Relaxed point defects in HfVP3O12 (R-3)

Each is one defect in a periodic cell, named by the atoms that it adds and removes. Nearby atoms may have rearranged, and its site needn't be the most stable one. Unless it was free, the lattice is the bulk crystal's, which may come from another functional.

One interstitial Ag atom (AgHf4O48P12V4, net moment 1 μB), relaxed in r2SCAN with the lattice free:
69
Lattice="4.2648 7.3868 0.0001 4.2648 -7.3868 0 17.0591 9.8491 -14.8046" pbc="T T T"
V 21.324 7.415 -14.315
O 22.018 10.985 -14.244
O 19.805 12.415 -14.244
O 22.15 13.617 -14.244
O 22.102 6.135 -13.145
O 19.827 7.38 -13.145
O 22.043 8.728 -13.145
P 18.349 6.96 -12.976
P 22.418 10.218 -12.976
P 18.941 12.452 -12.976
O 19.662 2.941 -12.805
O 17.5 8.212 -12.805
O 18.281 11.091 -12.805
O 17.401 3.343 -11.759
O 15.495 5.461 -11.759
O 18.282 6.053 -11.759
Hf 17.059 9.877 -11.71
Ag 17.059 0.028 -11.1
Hf 17.059 4.952 -10.49
O 15.837 8.776 -10.441
O 18.624 9.368 -10.441
O 16.718 11.486 -10.441
O 15.837 3.738 -9.395
O 16.619 6.618 -9.395
O 14.457 11.888 -9.395
P 15.178 2.377 -9.224
P 11.701 4.611 -9.224
P 15.77 7.869 -9.224
O 12.076 6.101 -9.055
O 14.292 7.449 -9.055
O 12.017 8.694 -9.055
O 11.969 1.212 -7.956
O 14.314 2.414 -7.956
O 12.101 3.844 -7.956
V 12.795 7.415 -7.885
V 12.795 2.49 -6.868
O 13.563 6.068 -6.87
O 11.244 7.423 -6.87
O 13.577 8.753 -6.87
O 13.548 1.182 -5.828
O 11.285 2.491 -5.828
O 13.55 3.797 -5.828
P 9.819 2.057 -5.593
P 13.907 5.284 -5.593
P 10.393 7.516 -5.593
O 11.14 -2.001 -5.359
O 8.982 3.303 -5.359
O 9.732 6.168 -5.359
O 8.838 -1.596 -4.414
O 6.97 0.572 -4.414
O 9.782 1.106 -4.414
Hf 8.53 4.952 -4.244
Hf 8.53 0.028 -3.151
O 7.278 3.874 -2.982
O 10.09 4.408 -2.982
O 8.222 6.576 -2.982
O 7.328 -1.188 -2.037
O 8.078 1.677 -2.037
O 5.92 6.981 -2.037
P 6.667 -2.536 -1.802
P 3.152 -0.304 -1.802
P 7.241 2.923 -1.802
O 3.509 1.183 -1.567
O 5.775 2.489 -1.567
O 3.511 3.798 -1.567
O 3.483 -3.773 -0.525
O 5.815 -2.443 -0.525
O 3.497 -1.088 -0.525
V 4.265 2.49 -0.527
